Relaxed crystal structures

NaLiSn2Sb2 (P-3m1), relaxed in r2SCAN:
{"group": "P-3m1", "cell": {"a": 4.25, "c": 11.55}, "sites": [["Li", "1a", 0, 0, 0], ["Na", "1b", 0, 0, 0.5], ["Sb", "2d", "1/3", "2/3", 0.1641], ["Sn", "2d", "2/3", "1/3", 0.2946]]}

Na2LiBiSb2 (P4/mmm), relaxed in r2SCAN:
{"group": "P4/mmm", "cell": {"a": 3.28, "c": 14.026}, "sites": [["Li", "1c", 0.5, 0.5, 0], ["Sb", "2g", 0, 0, 0.1482], ["Na", "2h", 0.5, 0.5, 0.3177], ["Bi", "1b", 0, 0, 0.5]]}

PbSnSb2Te2 (P3m1), relaxed in PBEsol:
{"group": "P3m1", "cell": {"a": 4.416, "c": 33.495}, "sites": [["Te", "1a", 0, 0, 0], ["Sn", "1b", "1/3", "2/3", 0.0485], ["Te", "1c", "2/3", "1/3", 0.1098], ["Pb", "1a", 0, 0, 0.1621], ["Te", "1b", "1/3", "2/3", 0.2271], ["Pb", "1c", "2/3", "1/3", 0.2791], ["Te", "1a", 0, 0, 0.3441], ["Pb", "1b", "1/3", "2/3", 0.396], ["Te", "1c", "2/3", "1/3", 0.4616], ["Sn", "1a", 0, 0, 0.5107], ["Te", "1b", "1/3", "2/3", 0.571], ["Sn", "1c", "2/3", "1/3", 0.6205], ["Sb", "1a", 0, 0, 0.6778], ["Sb", "1b", "1/3", "2/3", 0.7233], ["Sb", "1c", "2/3", "1/3", 0.7831], ["Sb", "1a", 0, 0, 0.8283], ["Sb", "1b", "1/3", "2/3", 0.89], ["Sb", "1c", "2/3", "1/3", 0.9349]]}

LiSn2Sb2Te (R-3m), relaxed in r2SCAN:
{"group": "R-3m", "cell": {"a": 4.475, "c": 59.78}, "sites": [["Li", "6c", 0, 0, 0.6822], ["Te", "6c", 0, 0, 0.3652], ["Sn", "6c", 0, 0, 0.0636], ["Sb", "6c", 0, 0, 0.7603], ["Sn", "6c", 0, 0, 0.4523], ["Sb", "6c", 0, 0, 0.1543]]}

NaBiSb2Te2 (P3m1), relaxed in r2SCAN:
{"group": "P3m1", "cell": {"a": 4.436, "c": 33.641}, "sites": [["Te", "1a", 0, 0, 0], ["Na", "1b", "1/3", "2/3", 0.0604], ["Te", "1c", "2/3", "1/3", 0.1197], ["Bi", "1a", 0, 0, 0.174], ["Te", "1b", "1/3", "2/3", 0.2283], ["Na", "1c", "2/3", "1/3", 0.288], ["Te", "1a", 0, 0, 0.3474], ["Bi", "1b", "1/3", "2/3", 0.4017], ["Te", "1c", "2/3", "1/3", 0.456], ["Na", "1a", 0, 0, 0.5156], ["Te", "1b", "1/3", "2/3", 0.5754], ["Bi", "1c", "2/3", "1/3", 0.6311], ["Sb", "1a", 0, 0, 0.6862], ["Sb", "1b", "1/3", "2/3", 0.739], ["Sb", "1c", "2/3", "1/3", 0.7909], ["Sb", "1a", 0, 0, 0.8431], ["Sb", "1b", "1/3", "2/3", 0.896], ["Sb", "1c", "2/3", "1/3", 0.9466]]}
